Relaxed crystal structures

Ru16SnSi15 (Fm-3m), relaxed in r2SCAN:
{"group": "Fm-3m", "cell": {"a": 11.742}, "sites": [["Ru", "32f", 0.1287, 0.1287, 0.1287], ["Ru", "32f", 0.3757, 0.3757, 0.3757], ["Sn", "4a", 0, 0, 0], ["Si", "4b", 0.5, 0.5, 0.5], ["Si", "8c", 0.25, 0.25, 0.25], ["Si", "24d", 0, 0.25, 0.25], ["Si", "24e", 0.2539, 0, 0]]}

Ru16GaSi15 (Fm-3m), relaxed in r2SCAN:
{"group": "Fm-3m", "cell": {"a": 11.669}, "sites": [["Ru", "32f", 0.127, 0.127, 0.127], ["Ru", "32f", 0.3755, 0.3755, 0.3755], ["Ga", "4a", 0, 0, 0], ["Si", "4b", 0.5, 0.5, 0.5], ["Si", "8c", 0.25, 0.25, 0.25], ["Si", "24d", 0, 0.25, 0.25], ["Si", "24e", 0.2495, 0, 0]]}

MnRu16Si15 (Fm-3m), relaxed in r2SCAN:
{"group": "Fm-3m", "cell": {"a": 11.668}, "sites": [["Mn", "4a", 0, 0, 0], ["Ru", "32f", 0.1278, 0.1278, 0.1278], ["Ru", "32f", 0.3758, 0.3758, 0.3758], ["Si", "4b", 0.5, 0.5, 0.5], ["Si", "8c", 0.25, 0.25, 0.25], ["Si", "24d", 0, 0.25, 0.25], ["Si", "24e", 0.2473, 0, 0]]}

Ru16AgSi15 (Fm-3m), relaxed in r2SCAN:
{"group": "Fm-3m", "cell": {"a": 11.704}, "sites": [["Ru", "32f", 0.1304, 0.1304, 0.1304], ["Ru", "32f", 0.3766, 0.3766, 0.3766], ["Ag", "4a", 0, 0, 0], ["Si", "4b", 0.5, 0.5, 0.5], ["Si", "8c", 0.25, 0.25, 0.25], ["Si", "24d", 0, 0.25, 0.25], ["Si", "24e", 0.2489, 0, 0]]}

Ru16Si15Te (Fm-3m), relaxed in r2SCAN:
{"group": "Fm-3m", "cell": {"a": 11.768}, "sites": [["Ru", "32f", 0.1284, 0.1284, 0.1284], ["Ru", "32f", 0.3754, 0.3754, 0.3754], ["Te", "4a", 0, 0, 0], ["Si", "4b", 0.5, 0.5, 0.5], ["Si", "8c", 0.25, 0.25, 0.25], ["Si", "24d", 0, 0.25, 0.25], ["Si", "24e", 0.2569, 0, 0]]}

Ru16Si15Sb (Fm-3m), relaxed in r2SCAN:
{"group": "Fm-3m", "cell": {"a": 11.753}, "sites": [["Ru", "32f", 0.1245, 0.1245, 0.1245], ["Ru", "32f", 0.3719, 0.3719, 0.3719], ["Si", "4a", 0, 0, 0], ["Si", "8c", 0.25, 0.25, 0.25], ["Si", "24d", 0, 0.25, 0.25], ["Si", "24e", 0.2446, 0, 0], ["Sb", "4b", 0.5, 0.5, 0.5]]}

FeRu16Si15 (Fm-3m), relaxed in r2SCAN:
{"group": "Fm-3m", "cell": {"a": 11.664}, "sites": [["Fe", "4a", 0, 0, 0], ["Ru", "32f", 0.1269, 0.1269, 0.1269], ["Ru", "32f", 0.3754, 0.3754, 0.3754], ["Si", "4b", 0.5, 0.5, 0.5], ["Si", "8c", 0.25, 0.25, 0.25], ["Si", "24d", 0, 0.25, 0.25], ["Si", "24e", 0.2477, 0, 0]]}

Ru16AlSi15 (Fm-3m), relaxed in r2SCAN:
{"group": "Fm-3m", "cell": {"a": 11.661}, "sites": [["Ru", "32f", 0.1266, 0.1266, 0.1266], ["Ru", "32f", 0.3754, 0.3754, 0.3754], ["Al", "4a", 0, 0, 0], ["Si", "4b", 0.5, 0.5, 0.5], ["Si", "8c", 0.25, 0.25, 0.25], ["Si", "24d", 0, 0.25, 0.25], ["Si", "24e", 0.2479, 0, 0]]}

Ru16AuSi15 (Fm-3m), relaxed in r2SCAN:
{"group": "Fm-3m", "cell": {"a": 11.719}, "sites": [["Ru", "32f", 0.1305, 0.1305, 0.1305], ["Ru", "32f", 0.3766, 0.3766, 0.3766], ["Au", "4a", 0, 0, 0], ["Si", "4b", 0.5, 0.5, 0.5], ["Si", "8c", 0.25, 0.25, 0.25], ["Si", "24d", 0, 0.25, 0.25], ["Si", "24e", 0.2506, 0, 0]]}
